Relaxed structures from a DFT study of a vacancy of Sb in free-standing monolayer antimonene (buckled honeycomb)

They can include metastable forms and reference structures, such as a clean host or a free molecule. Learned potentials proposed many of the starting structures, and made any amorphous part.

A slab (Sb71, charge +2, net moment 1 μB), relaxed in r2SCAN+rVV10:
71
Lattice="24.4254 0 0 -12.2127 21.153 0 0 0 18" pbc="T T F"
Sb 0.08 0.136 8.15
Sb -1.873 3.512 8.121
Sb 0.094 6.949 8.14
Sb -4.047 7.042 8.116
Sb 8.144 21.145 8.136
Sb 12.188 0.007 8.21
Sb 16.266 0 8.169
Sb 4.032 0.122 8.176
Sb 5.94 3.495 8.19
Sb 10.102 3.506 8.217
Sb 14.235 3.519 8.207
Sb 18.369 3.515 8.159
Sb 3.972 6.909 8.181
Sb 8.132 7.039 8.169
Sb 12.211 7.048 8.2
Sb 16.293 7.047 8.178
Sb -1.997 10.529 8.208
Sb 6.065 10.52 8.214
Sb -6.094 10.573 8.2
Sb 2.04 10.573 8.192
Sb 10.182 10.57 8.209
Sb 14.256 10.577 8.22
Sb -8.138 14.109 8.22
Sb -4.073 14.102 8.249
Sb -0.02 14.087 8.218
Sb 4.072 14.081 8.208
Sb 8.138 14.092 8.225
Sb 12.219 14.104 8.21
Sb -10.171 17.642 8.165
Sb -2.065 17.619 8.228
Sb 2.015 17.616 8.186
Sb 6.105 17.608 8.182
Sb -6.132 17.684 8.238
Sb 10.201 17.668 8.193
Sb -4.074 21.151 8.216
Sb 2.066 1.508 9.743
Sb 3.676 4.463 9.733
Sb 0.273 4.57 9.731
Sb 6.095 1.177 9.845
Sb 14.258 1.168 9.838
Sb 18.339 1.165 9.789
Sb 22.403 1.185 9.769
Sb 8.021 4.708 9.814
Sb 12.18 4.701 9.835
Sb 16.332 4.698 9.81
Sb 20.468 4.706 9.754
Sb -1.988 8.113 9.79
Sb 6.058 8.112 9.808
Sb 2.032 8.209 9.817
Sb 10.169 8.211 9.833
Sb 14.272 8.213 9.839
Sb 18.366 8.198 9.807
Sb 8.134 11.711 9.842
Sb 2.045 15.275 9.837
Sb 6.109 15.28 9.849
Sb 10.204 15.306 9.84
Sb 14.255 15.311 9.844
Sb 0.007 18.805 9.841
Sb 4.078 18.804 9.808
Sb 8.145 18.82 9.807
Sb -8.211 18.894 9.832
Sb 12.275 18.892 9.794
Sb 10.169 1.175 9.868
Sb -4.041 11.708 9.856
Sb 0.021 11.734 9.855
Sb 4.07 11.737 9.855
Sb 12.224 11.756 9.854
Sb 16.311 11.752 9.856
Sb -6.121 15.311 9.873
Sb -2.021 15.278 9.884
Sb -4.072 18.82 9.88

A slab (Sb71, charge +1), relaxed in r2SCAN+rVV10:
71
Lattice="24.4254 0 0 -12.2127 21.153 0 0 0 18" pbc="T T F"
Sb -4.048 7.039 8.149
Sb 12.21 0.007 8.206
Sb 16.289 0.007 8.201
Sb 20.364 0 8.187
Sb 4.014 0.139 8.183
Sb 0.074 0.151 8.175
Sb -1.871 3.506 8.168
Sb 5.945 3.503 8.181
Sb 10.115 3.51 8.212
Sb 14.249 3.517 8.223
Sb 18.382 3.511 8.202
Sb 0.095 6.927 8.173
Sb 3.972 6.911 8.179
Sb 8.121 7.035 8.157
Sb 12.206 7.043 8.194
Sb 16.292 7.044 8.191
Sb -1.993 10.532 8.212
Sb 6.065 10.524 8.214
Sb -6.096 10.572 8.198
Sb 2.039 10.572 8.194
Sb 10.169 10.57 8.196
Sb 14.25 10.575 8.202
Sb -8.138 14.11 8.203
Sb -4.064 14.104 8.235
Sb -0.004 14.094 8.21
Sb 4.081 14.091 8.207
Sb 8.14 14.101 8.23
Sb 12.214 14.11 8.198
Sb -10.172 17.65 8.162
Sb -2.044 17.623 8.213
Sb 2.038 17.625 8.188
Sb 6.121 17.623 8.204
Sb -6.123 17.683 8.222
Sb 10.202 17.686 8.211
Sb -4.071 21.15 8.197
Sb 6.097 1.18 9.823
Sb 10.166 1.17 9.84
Sb 14.252 1.168 9.841
Sb 18.338 1.17 9.829
Sb 22.408 1.184 9.813
Sb 2.047 1.538 9.758
Sb 0.308 4.528 9.752
Sb 3.747 4.505 9.76
Sb 8.029 4.711 9.801
Sb 12.176 4.705 9.829
Sb 16.325 4.705 9.824
Sb 20.468 4.712 9.789
Sb -1.993 8.123 9.796
Sb 6.06 8.115 9.799
Sb 2.036 8.209 9.819
Sb 10.156 8.21 9.812
Sb 14.249 8.218 9.822
Sb 18.344 8.209 9.809
Sb -4.057 11.712 9.836
Sb 0.013 11.739 9.839
Sb 4.063 11.738 9.84
Sb 8.13 11.711 9.833
Sb 16.288 11.75 9.828
Sb 12.21 11.751 9.824
Sb -6.13 15.302 9.842
Sb 2.04 15.276 9.82
Sb 6.105 15.279 9.844
Sb 10.206 15.306 9.833
Sb 14.249 15.301 9.818
Sb -4.071 18.815 9.846
Sb 0.004 18.802 9.821
Sb 4.075 18.801 9.815
Sb 8.149 18.817 9.834
Sb -8.207 18.888 9.809
Sb 12.284 18.896 9.798
Sb -2.027 15.277 9.851

A slab (Sb71, charge +1, net moment 2 μB), relaxed in r2SCAN+rVV10:
71
Lattice="24.4254 0 0 -12.2127 21.153 0 0 0 18" pbc="T T F"
Sb 0.177 0.343 8.131
Sb 3.867 6.735 8.139
Sb 8.105 6.988 8.128
Sb 12.217 14.127 8.144
Sb -1.987 17.572 8.145
Sb 2.085 17.596 8.136
Sb -10.139 17.699 8.11
Sb -3.965 21.096 8.097
Sb 0.071 21.138 8.136
Sb 16.344 0.011 8.156
Sb 20.422 0.037 8.171
Sb 4.123 0.078 8.156
Sb 6.076 3.453 8.166
Sb 10.156 3.506 8.179
Sb 14.232 3.539 8.202
Sb 18.299 3.568 8.22
Sb 12.176 7.046 8.211
Sb 2.041 10.507 8.198
Sb 6.033 10.454 8.176
Sb -2.074 10.579 8.24
Sb 10.159 10.562 8.154
Sb 14.225 10.594 8.222
Sb 0.022 14.043 8.184
Sb -8.151 14.142 8.206
Sb -4.085 14.113 8.218
Sb 4.102 14.057 8.172
Sb 8.148 14.098 8.181
Sb 6.161 17.621 8.155
Sb -6.097 17.663 8.173
Sb 10.25 17.753 8.159
Sb -2.071 3.599 8.255
Sb -0.071 7.052 8.257
Sb 16.244 7.078 8.253
Sb 20.299 7.09 8.277
Sb 18.283 10.606 8.259
Sb 2.287 1.586 9.749
Sb 5.959 8.007 9.726
Sb 12.333 19.046 9.71
Sb 6.24 1.103 9.761
Sb 10.231 1.135 9.77
Sb 14.289 1.165 9.795
Sb 18.36 1.192 9.806
Sb 22.452 1.219 9.816
Sb 3.845 4.287 9.754
Sb 8.092 4.677 9.802
Sb 12.168 4.691 9.832
Sb 2.036 8.152 9.83
Sb 10.09 8.22 9.796
Sb 0.012 11.712 9.836
Sb 4.06 11.717 9.822
Sb 8.096 11.694 9.78
Sb 12.155 11.794 9.805
Sb -6.121 15.336 9.833
Sb -2.003 15.258 9.816
Sb 2.058 15.262 9.787
Sb 6.111 15.284 9.806
Sb 10.209 15.355 9.77
Sb 14.213 15.371 9.781
Sb -4.008 18.787 9.77
Sb 0.041 18.786 9.76
Sb 4.103 18.803 9.77
Sb 8.169 18.841 9.797
Sb -8.147 18.872 9.787
Sb -0.034 4.726 9.864
Sb 16.244 4.712 9.858
Sb 20.303 4.739 9.895
Sb -2.085 8.251 9.903
Sb 14.18 8.251 9.863
Sb 18.258 8.267 9.902
Sb -4.096 11.787 9.875
Sb 16.232 11.811 9.863

A slab (Sb71, net moment 1 μB), relaxed in r2SCAN+rVV10:
71
Lattice="24.4254 0 0 -12.2127 21.153 0 0 0 18" pbc="T T F"
Sb 8.082 0.049 8.139
Sb 12.16 0.015 8.143
Sb -0.045 0.082 8.133
Sb 3.91 0.332 8.082
Sb 0.206 6.738 8.067
Sb 20.384 6.979 8.069
Sb -1.961 10.457 8.068
Sb 2.045 10.507 8.111
Sb -6.098 10.558 8.072
Sb -4.075 14.102 8.077
Sb -0.021 14.068 8.081
Sb 4.057 14.053 8.126
Sb 16.269 14.121 8.075
Sb -2.078 17.634 8.093
Sb 1.996 17.608 8.095
Sb 6.067 17.583 8.12
Sb 14.204 17.685 8.064
Sb -6.169 17.753 8.079
Sb 4.01 21.145 8.126
Sb 8.05 21.106 8.093
Sb -1.978 3.452 8.156
Sb 14.26 3.533 8.198
Sb 18.352 3.501 8.162
Sb 6.091 3.6 8.245
Sb 10.191 3.561 8.216
Sb 4.134 7.006 8.224
Sb 16.307 7.039 8.17
Sb 12.239 7.067 8.24
Sb 6.147 10.573 8.197
Sb 10.204 10.592 8.237
Sb 14.258 10.584 8.178
Sb 8.155 14.11 8.189
Sb 12.212 14.129 8.171
Sb 10.17 17.666 8.153
Sb 8.186 7.075 8.255
Sb -1.896 8.019 9.629
Sb -8.254 19.02 9.636
Sb 22.276 1.104 9.747
Sb 1.812 1.602 9.691
Sb 0.287 4.296 9.697
Sb 2.027 8.157 9.749
Sb 18.396 8.223 9.719
Sb -4.027 11.692 9.663
Sb 0.004 11.71 9.703
Sb 16.336 11.782 9.724
Sb 2.003 15.25 9.71
Sb -6.137 15.341 9.667
Sb -2.049 15.268 9.701
Sb 14.279 15.346 9.721
Sb -4.107 18.826 9.722
Sb -0.037 18.787 9.721
Sb 4.027 18.777 9.723
Sb 8.083 18.782 9.744
Sb 12.229 18.863 9.747
Sb 18.269 1.135 9.752
Sb 6.037 1.205 9.778
Sb 10.131 1.178 9.784
Sb 14.207 1.156 9.778
Sb 12.241 4.707 9.846
Sb 16.331 4.694 9.798
Sb 20.414 4.688 9.762
Sb 14.307 8.246 9.82
Sb 4.048 11.71 9.76
Sb 8.157 11.776 9.836
Sb 12.256 11.794 9.82
Sb 6.067 15.252 9.766
Sb 10.19 15.324 9.795
Sb 8.165 4.726 9.869
Sb 4.139 4.755 9.936
Sb 6.137 8.241 9.855
Sb 10.222 8.253 9.877

A slab (Sb71, net moment 1 μB), relaxed in r2SCAN+rVV10:
71
Lattice="24.4254 0 0 -12.2127 21.153 0 0 0 18" pbc="T T F"
Sb -1.667 3.503 8.05
Sb 8.066 7.055 8.048
Sb 12.183 0.031 8.112
Sb 16.298 0.035 8.077
Sb 20.419 0.026 8.091
Sb 5.739 3.491 8.085
Sb 10.036 3.512 8.088
Sb 14.245 3.526 8.076
Sb 18.459 3.523 8.057
Sb 0.089 7.04 8.132
Sb 3.979 7.041 8.117
Sb 12.19 7.049 8.062
Sb -3.993 7.065 8.059
Sb 16.307 7.054 8.064
Sb 6.066 10.562 8.121
Sb 10.155 10.558 8.136
Sb 2.029 10.682 8.076
Sb 8.138 14.088 8.147
Sb -0.028 14.161 8.134
Sb 4.083 14.159 8.102
Sb 2.027 17.672 8.101
Sb 6.136 17.665 8.104
Sb 8.069 0.025 8.17
Sb -6.081 10.566 8.174
Sb -2 10.564 8.163
Sb 14.252 10.563 8.164
Sb -4.073 14.091 8.218
Sb 12.218 14.071 8.21
Sb 16.287 14.075 8.247
Sb -6.129 17.602 8.245
Sb 10.204 17.599 8.169
Sb -2.079 17.666 8.172
Sb -12.133 21.128 8.227
Sb 14.255 17.582 8.262
Sb -8.212 21.129 8.274
Sb 7.894 4.695 9.635
Sb 20.604 4.685 9.616
Sb 10.141 1.198 9.744
Sb 14.253 1.193 9.707
Sb 18.361 1.192 9.689
Sb 22.44 1.218 9.734
Sb 0.487 4.658 9.674
Sb 3.588 4.679 9.686
Sb 12.144 4.698 9.666
Sb 16.358 4.694 9.654
Sb 6.061 8.188 9.726
Sb 10.131 8.167 9.699
Sb 14.247 8.165 9.712
Sb 18.362 8.16 9.714
Sb 2.039 8.359 9.723
Sb 0.015 11.81 9.75
Sb 4.064 11.811 9.722
Sb 2.04 15.323 9.724
Sb 6.112 15.321 9.737
Sb -0.001 18.841 9.741
Sb 4.083 18.843 9.704
Sb 8.166 18.84 9.735
Sb 6.046 1.229 9.802
Sb -1.99 8.178 9.752
Sb -4.04 11.71 9.808
Sb 8.109 11.718 9.754
Sb 12.192 11.692 9.792
Sb 16.292 11.689 9.819
Sb -2.037 15.317 9.799
Sb 10.161 15.25 9.798
Sb -4.097 18.841 9.818
Sb 12.206 18.767 9.847
Sb -6.101 15.247 9.867
Sb 14.237 15.221 9.871
Sb -8.158 18.766 9.894
Sb 2.019 1.1 9.952

A slab (Sb71, net moment 1 μB), relaxed in r2SCAN+rVV10:
71
Lattice="24.4254 0 0 -12.2127 21.153 0 0 0 18" pbc="T T F"
Sb -8.066 21.107 8.052
Sb -4.041 21.126 8.149
Sb 16.33 0.015 8.23
Sb 6.035 3.497 8.235
Sb 10.13 3.519 8.237
Sb 14.208 3.547 8.249
Sb -2.023 10.532 8.223
Sb 18.281 10.602 8.25
Sb -8.163 14.146 8.247
Sb -4.054 14.08 8.186
Sb 0.045 14.063 8.203
Sb -6.072 17.613 8.154
Sb -1.986 17.599 8.15
Sb 2.096 17.613 8.205
Sb -10.189 17.702 8.247
Sb 0.03 21.149 8.185
Sb 20.412 0.018 8.264
Sb 0.27 0.402 8.321
Sb 1.822 3.086 8.32
Sb 18.27 3.566 8.273
Sb 22.275 3.591 8.268
Sb 0.012 6.993 8.253
Sb 8.106 7.025 8.284
Sb 12.175 7.064 8.292
Sb 16.242 7.076 8.294
Sb 20.294 7.073 8.27
Sb 2.065 10.511 8.285
Sb 6.075 10.513 8.331
Sb 10.165 10.583 8.298
Sb 14.219 10.603 8.297
Sb 4.124 14.076 8.284
Sb 12.22 14.144 8.296
Sb 8.185 14.161 8.337
Sb 6.183 17.639 8.295
Sb 3.956 6.831 8.363
Sb 10.313 17.836 8.377
Sb 6.088 1.098 9.761
Sb 10.188 1.141 9.81
Sb 14.259 1.172 9.833
Sb -4.059 11.743 9.831
Sb 0.002 11.723 9.846
Sb -6.07 15.284 9.817
Sb -2.008 15.26 9.789
Sb 2.051 15.27 9.841
Sb -4.028 18.778 9.763
Sb 0.029 18.788 9.789
Sb -8.083 18.859 9.768
Sb 18.353 1.203 9.867
Sb 22.444 1.251 9.873
Sb 3.909 4.373 9.93
Sb -0.038 4.619 9.866
Sb 8.079 4.654 9.875
Sb 12.156 4.688 9.878
Sb 16.224 4.713 9.898
Sb 20.269 4.752 9.924
Sb 6.039 8.103 9.92
Sb -2.041 8.186 9.859
Sb 1.991 8.166 9.935
Sb 10.132 8.223 9.914
Sb 14.207 8.248 9.917
Sb 18.281 8.272 9.897
Sb 4.059 11.733 9.929
Sb 8.139 11.751 9.92
Sb 12.191 11.787 9.919
Sb 16.269 11.804 9.884
Sb 6.12 15.298 9.933
Sb 10.252 15.394 9.931
Sb 14.257 15.354 9.889
Sb 4.099 18.818 9.852
Sb 8.173 18.873 9.948
Sb 12.417 19.11 9.94

A slab (Sb71, net moment 3 μB), relaxed in r2SCAN+rVV10:
71
Lattice="24.4254 0 0 -12.2127 21.153 0 0 0 18" pbc="T T F"
Sb 24.366 0.021 8.05
Sb 4.125 0.025 8.052
Sb -2.023 3.547 8.185
Sb 6.09 3.548 8.198
Sb 18.29 3.522 8.249
Sb 20.349 7.044 8.233
Sb 14.244 17.611 8.173
Sb -6.116 17.659 8.239
Sb -4.038 21.148 8.216
Sb 8.103 21.144 8.219
Sb 10.2 3.524 8.259
Sb 14.245 3.523 8.308
Sb 0.04 6.967 8.26
Sb 4.028 6.966 8.275
Sb 8.14 7.044 8.259
Sb 12.212 7.051 8.304
Sb 16.274 7.05 8.292
Sb 2.036 10.543 8.308
Sb -2.025 10.565 8.273
Sb 6.094 10.564 8.3
Sb 10.172 10.574 8.301
Sb 14.243 10.58 8.299
Sb 18.316 10.575 8.276
Sb -8.142 14.102 8.267
Sb -4.071 14.11 8.293
Sb 0.003 14.088 8.32
Sb 4.068 14.086 8.334
Sb 8.137 14.108 8.32
Sb 12.204 14.101 8.279
Sb -2.029 17.613 8.293
Sb 2.035 17.611 8.325
Sb 6.098 17.61 8.31
Sb 10.182 17.657 8.254
Sb 0.009 21.142 8.293
Sb 4.058 21.14 8.296
Sb 2.03 1.775 8.921
Sb 6.087 1.173 9.767
Sb 22.405 1.177 9.762
Sb 20.364 4.686 9.838
Sb -8.202 18.886 9.777
Sb 12.272 18.889 9.783
Sb 10.17 1.177 9.88
Sb 14.246 1.17 9.923
Sb 18.322 1.181 9.88
Sb -0.046 4.642 9.889
Sb 4.109 4.637 9.899
Sb 8.128 4.681 9.856
Sb 12.202 4.699 9.92
Sb 16.292 4.701 9.913
Sb -2.02 8.172 9.855
Sb 2.028 8.176 9.91
Sb 6.082 8.169 9.88
Sb 10.159 8.215 9.911
Sb 14.248 8.231 9.923
Sb 18.334 8.218 9.888
Sb -4.07 11.738 9.897
Sb -0.005 11.722 9.921
Sb 4.065 11.72 9.937
Sb 8.137 11.738 9.926
Sb 12.208 11.76 9.917
Sb 16.289 11.76 9.904
Sb -6.126 15.312 9.883
Sb -2.041 15.271 9.927
Sb 6.105 15.271 9.949
Sb 10.196 15.314 9.903
Sb 14.248 15.308 9.865
Sb -4.083 18.822 9.869
Sb -0.009 18.8 9.925
Sb 4.073 18.801 9.933
Sb 8.15 18.825 9.882
Sb 2.03 15.263 9.95

A slab (Sb71, net moment 1 μB), relaxed in r2SCAN+rVV10:
71
Lattice="24.4254 0 0 -12.2127 21.153 0 0 0 18" pbc="T T F"
Sb 8.073 0.029 8.116
Sb 12.192 0.038 8.082
Sb 16.306 0.041 8.084
Sb 20.423 0.032 8.119
Sb -1.672 3.506 8.082
Sb 5.737 3.502 8.064
Sb 10.04 3.521 8.084
Sb 14.25 3.531 8.101
Sb 18.456 3.525 8.098
Sb 0.085 7.043 8.149
Sb 3.977 7.043 8.136
Sb -4.002 7.062 8.095
Sb 8.069 7.06 8.069
Sb 12.193 7.052 8.099
Sb 16.304 7.053 8.11
Sb 6.071 10.561 8.144
Sb 2.034 10.674 8.08
Sb -0.025 14.151 8.102
Sb 4.093 14.157 8.094
Sb -2.075 17.662 8.115
Sb 2.034 17.671 8.069
Sb 6.145 17.668 8.109
Sb -6.086 10.559 8.195
Sb -2.004 10.556 8.164
Sb 10.156 10.558 8.178
Sb 14.248 10.559 8.203
Sb -4.074 14.08 8.189
Sb 8.144 14.086 8.176
Sb 12.215 14.065 8.239
Sb 16.283 14.067 8.245
Sb -6.13 17.593 8.195
Sb 10.203 17.594 8.19
Sb 14.251 17.575 8.248
Sb -12.14 21.127 8.23
Sb -8.213 21.124 8.231
Sb 7.889 4.686 9.634
Sb 10.138 1.187 9.712
Sb 14.248 1.182 9.709
Sb 18.359 1.186 9.719
Sb 0.484 4.668 9.697
Sb 3.588 4.668 9.686
Sb 12.137 4.69 9.687
Sb 16.354 4.691 9.698
Sb 20.603 4.686 9.657
Sb 6.06 8.184 9.748
Sb 10.128 8.162 9.733
Sb 2.037 8.361 9.74
Sb 0.015 11.814 9.738
Sb 4.06 11.818 9.727
Sb 2.036 15.325 9.694
Sb 6.106 15.325 9.745
Sb -0.006 18.837 9.697
Sb 4.076 18.837 9.695
Sb 6.049 1.221 9.755
Sb 22.449 1.216 9.763
Sb -1.99 8.183 9.772
Sb 14.244 8.166 9.757
Sb 18.361 8.165 9.754
Sb -4.035 11.72 9.807
Sb 8.105 11.72 9.788
Sb 12.193 11.694 9.833
Sb 16.296 11.697 9.84
Sb -6.092 15.254 9.837
Sb -2.035 15.322 9.755
Sb 10.162 15.253 9.829
Sb -4.095 18.84 9.757
Sb 8.167 18.838 9.754
Sb 12.218 18.767 9.85
Sb 2.037 1.083 9.936
Sb 14.246 15.227 9.876
Sb -8.144 18.766 9.854

A slab (Sb71, net moment 1 μB), relaxed in r2SCAN+rVV10:
71
Lattice="24.4254 0 0 -12.2127 21.153 0 0 0 18" pbc="T T F"
Sb -10.135 17.691 8.048
Sb 4.115 0.082 8.134
Sb 0.157 0.327 8.088
Sb 6.055 3.448 8.148
Sb 3.869 6.744 8.081
Sb 8.11 6.977 8.063
Sb 12.188 7.03 8.142
Sb 6.029 10.459 8.103
Sb 10.16 10.554 8.062
Sb 14.236 10.579 8.128
Sb -8.138 14.13 8.122
Sb 4.094 14.067 8.146
Sb 8.139 14.1 8.116
Sb 12.219 14.124 8.056
Sb -1.989 17.584 8.135
Sb -6.093 17.668 8.134
Sb 10.235 17.751 8.105
Sb -3.979 21.103 8.095
Sb 0.065 21.139 8.15
Sb 16.339 0.006 8.186
Sb 20.413 0.04 8.173
Sb 10.147 3.494 8.156
Sb 14.241 3.522 8.197
Sb 18.311 3.55 8.225
Sb -0.053 6.998 8.245
Sb 16.262 7.056 8.209
Sb 20.318 7.069 8.247
Sb 2.033 10.506 8.151
Sb -2.061 10.569 8.197
Sb 18.3 10.586 8.195
Sb -4.071 14.109 8.169
Sb 0.026 14.054 8.161
Sb 2.08 17.604 8.152
Sb 6.146 17.626 8.154
Sb -2.017 3.596 8.26
Sb 5.978 8.01 9.645
Sb 12.336 19.016 9.643
Sb 6.221 1.104 9.746
Sb 2.255 1.606 9.687
Sb 3.797 4.294 9.693
Sb 10.11 8.215 9.703
Sb 8.111 11.681 9.686
Sb 12.171 11.776 9.693
Sb 10.222 15.334 9.684
Sb 14.226 15.339 9.687
Sb -4.019 18.779 9.744
Sb -8.155 18.853 9.735
Sb 10.221 1.137 9.759
Sb 14.286 1.161 9.802
Sb 18.369 1.182 9.816
Sb 22.467 1.203 9.796
Sb 8.087 4.685 9.755
Sb 12.169 4.695 9.785
Sb 16.256 4.711 9.838
Sb 2.048 8.148 9.777
Sb 14.193 8.246 9.779
Sb 18.271 8.257 9.846
Sb 0.017 11.705 9.788
Sb 4.07 11.7 9.755
Sb -4.091 11.771 9.811
Sb 16.241 11.791 9.765
Sb -2.006 15.249 9.776
Sb 2.064 15.248 9.768
Sb -6.122 15.315 9.76
Sb 6.128 15.262 9.763
Sb 0.034 18.78 9.759
Sb 4.108 18.789 9.78
Sb 8.185 18.824 9.766
Sb 20.33 4.729 9.874
Sb -2.069 8.24 9.857
Sb -0.062 4.743 9.952

A slab (Sb71, net moment 1 μB), relaxed in HSE06:
71
Lattice="24.4802 0 0 -12.2401 21.2005 0 0 0 18" pbc="T T F"
Sb 16.362 0.004 8.143
Sb 18.303 3.57 8.142
Sb 20.338 7.095 8.125
Sb -2.02 10.563 8.111
Sb 18.314 10.636 8.134
Sb -4.062 14.119 8.1
Sb 0.054 14.094 8.138
Sb -1.991 17.645 8.101
Sb -6.079 17.655 8.128
Sb -8.047 21.139 8.072
Sb -4.046 21.178 8.15
Sb 0.023 21.197 8.135
Sb 20.463 0.009 8.181
Sb 10.138 3.529 8.231
Sb 14.221 3.552 8.167
Sb 22.323 3.599 8.151
Sb 0.026 7.01 8.162
Sb 16.264 7.094 8.179
Sb 2.086 10.528 8.249
Sb 14.236 10.631 8.235
Sb -8.188 14.188 8.191
Sb 2.104 17.646 8.154
Sb -10.205 17.751 8.229
Sb 0.261 0.421 8.261
Sb 1.815 3.093 8.261
Sb 6.049 3.494 8.261
Sb 8.118 7.041 8.304
Sb 12.185 7.082 8.255
Sb 10.178 10.61 8.301
Sb 4.141 14.099 8.273
Sb 8.201 14.192 8.347
Sb 12.238 14.18 8.278
Sb 6.203 17.667 8.263
Sb 3.972 6.828 8.368
Sb 6.09 10.531 8.352
Sb 10.346 17.879 8.358
Sb 14.303 1.176 9.743
Sb 18.392 1.216 9.745
Sb -2.057 8.204 9.72
Sb 18.324 8.289 9.75
Sb -4.068 11.761 9.706
Sb -6.074 15.302 9.745
Sb -2.012 15.285 9.704
Sb -4.026 18.809 9.727
Sb 0.035 18.828 9.724
Sb 6.125 1.093 9.776
Sb 10.23 1.139 9.781
Sb 22.477 1.279 9.776
Sb -0.066 4.634 9.762
Sb 12.198 4.698 9.823
Sb 16.267 4.724 9.768
Sb 20.303 4.773 9.771
Sb 14.254 8.263 9.83
Sb -0.011 11.742 9.757
Sb 16.313 11.823 9.788
Sb 2.047 15.304 9.786
Sb 14.293 15.387 9.845
Sb -8.088 18.873 9.755
Sb 4.108 18.869 9.781
Sb 3.886 4.358 9.912
Sb 8.099 4.665 9.881
Sb 6.044 8.114 9.928
Sb 1.972 8.175 9.881
Sb 10.165 8.241 9.9
Sb 4.055 11.757 9.913
Sb 8.157 11.78 9.925
Sb 12.231 11.812 9.883
Sb 6.126 15.34 9.916
Sb 10.279 15.438 9.913
Sb 8.191 18.934 9.891
Sb 12.451 19.184 9.893

A slab (Sb71, charge -1), relaxed in r2SCAN+rVV10:
71
Lattice="24.4254 0 0 -12.2127 21.153 0 0 0 18" pbc="T T F"
Sb -3.976 6.964 8.033
Sb -0.027 14.107 8.04
Sb -2.102 17.664 8.048
Sb 12.137 0.048 8.105
Sb 16.238 0.017 8.117
Sb 8.022 0.088 8.106
Sb 3.889 0.23 8.068
Sb -1.771 3.453 8.149
Sb 18.423 3.501 8.146
Sb 0.257 6.778 8.093
Sb 16.329 7.024 8.127
Sb -1.947 10.447 8.059
Sb -6.074 10.531 8.06
Sb 2.059 10.572 8.076
Sb -4.076 14.084 8.054
Sb 4.068 14.099 8.114
Sb 16.265 14.083 8.09
Sb 1.994 17.647 8.069
Sb 6.082 17.613 8.137
Sb 14.181 17.629 8.125
Sb -6.192 17.704 8.061
Sb 8.095 21.123 8.115
Sb 14.249 3.539 8.165
Sb 5.848 3.629 8.25
Sb 10.093 3.581 8.181
Sb 12.224 7.067 8.203
Sb 6.149 10.596 8.216
Sb 14.257 10.562 8.175
Sb 8.156 14.106 8.213
Sb 12.2 14.096 8.22
Sb 10.162 17.61 8.202
Sb 12.146 21.102 8.166
Sb 4.141 7.083 8.288
Sb 8.126 7.088 8.273
Sb 10.183 10.575 8.264
Sb -1.868 8.02 9.629
Sb -4.01 11.686 9.645
Sb 18.292 1.149 9.745
Sb 10.089 1.196 9.738
Sb 14.194 1.167 9.743
Sb 1.808 1.402 9.695
Sb 0.71 4.28 9.667
Sb 20.549 4.661 9.703
Sb 18.435 8.177 9.676
Sb 16.352 11.734 9.717
Sb 0.008 11.755 9.663
Sb 4.042 11.763 9.746
Sb -6.123 15.31 9.656
Sb -2.06 15.299 9.654
Sb 1.992 15.287 9.674
Sb -4.14 18.849 9.669
Sb -0.06 18.816 9.674
Sb 4.02 18.804 9.712
Sb -8.244 18.961 9.651
Sb 22.328 1.136 9.751
Sb 5.966 1.216 9.753
Sb 8.007 4.699 9.824
Sb 12.193 4.699 9.787
Sb 16.353 4.682 9.751
Sb 14.317 8.204 9.781
Sb 2.022 8.265 9.752
Sb 12.257 11.745 9.838
Sb 6.067 15.279 9.77
Sb 10.172 15.284 9.843
Sb 14.286 15.287 9.76
Sb 8.094 18.799 9.769
Sb 12.198 18.779 9.816
Sb 10.209 8.214 9.868
Sb 6.135 8.3 9.908
Sb 8.145 11.785 9.859
Sb 3.893 4.837 9.967

A slab (Sb71, charge -1, net moment 2 μB), relaxed in r2SCAN+rVV10:
71
Lattice="24.4254 0 0 -12.2127 21.153 0 0 0 18" pbc="T T F"
Sb 8.12 0.013 8.113
Sb 12.207 0.019 8.113
Sb 16.288 0.019 8.111
Sb 20.374 0.011 8.11
Sb 0.062 0.081 8.137
Sb 4.004 0.083 8.14
Sb -1.937 3.537 8.12
Sb 6.003 3.54 8.139
Sb 0.04 6.961 8.122
Sb 4.033 6.958 8.138
Sb 2.037 10.556 8.112
Sb -0.013 14.091 8.113
Sb 4.082 14.09 8.114
Sb -2.054 17.624 8.115
Sb 2.034 17.629 8.078
Sb 6.123 17.624 8.113
Sb 10.16 3.547 8.175
Sb 18.332 3.547 8.168
Sb 14.248 3.554 8.208
Sb -4.065 7.05 8.186
Sb 8.132 7.045 8.198
Sb -2.047 10.555 8.17
Sb 6.118 10.554 8.176
Sb -4.095 14.09 8.211
Sb 8.165 14.09 8.212
Sb -10.177 17.638 8.2
Sb -6.133 17.633 8.177
Sb 10.204 17.631 8.176
Sb 12.211 7.062 8.278
Sb 16.281 7.064 8.276
Sb 10.187 10.573 8.281
Sb 14.247 10.578 8.324
Sb 18.308 10.574 8.277
Sb 12.222 14.097 8.281
Sb 16.275 14.099 8.281
Sb 6.086 1.187 9.735
Sb 10.162 1.165 9.739
Sb 18.333 1.167 9.735
Sb 22.406 1.192 9.729
Sb 2.032 1.352 9.739
Sb 0.159 4.609 9.71
Sb 3.915 4.612 9.734
Sb 2.032 8.205 9.731
Sb 0.015 11.745 9.738
Sb 4.055 11.746 9.74
Sb 2.034 15.284 9.702
Sb -4.069 18.823 9.741
Sb 0.003 18.803 9.702
Sb 4.066 18.803 9.701
Sb 8.139 18.821 9.739
Sb 14.249 1.157 9.752
Sb 8.065 4.673 9.774
Sb 12.188 4.677 9.84
Sb 16.309 4.678 9.837
Sb 20.433 4.675 9.759
Sb -1.973 8.172 9.761
Sb 6.045 8.175 9.775
Sb -4.038 11.743 9.839
Sb 8.109 11.744 9.843
Sb -6.097 15.313 9.843
Sb -2.019 15.288 9.754
Sb 6.087 15.289 9.754
Sb 10.169 15.312 9.843
Sb -8.156 18.884 9.776
Sb 12.226 18.883 9.775
Sb 10.138 8.205 9.873
Sb 14.246 8.212 9.919
Sb 18.357 8.205 9.867
Sb 12.2 11.76 9.922
Sb 16.296 11.761 9.92
Sb 14.248 15.322 9.875
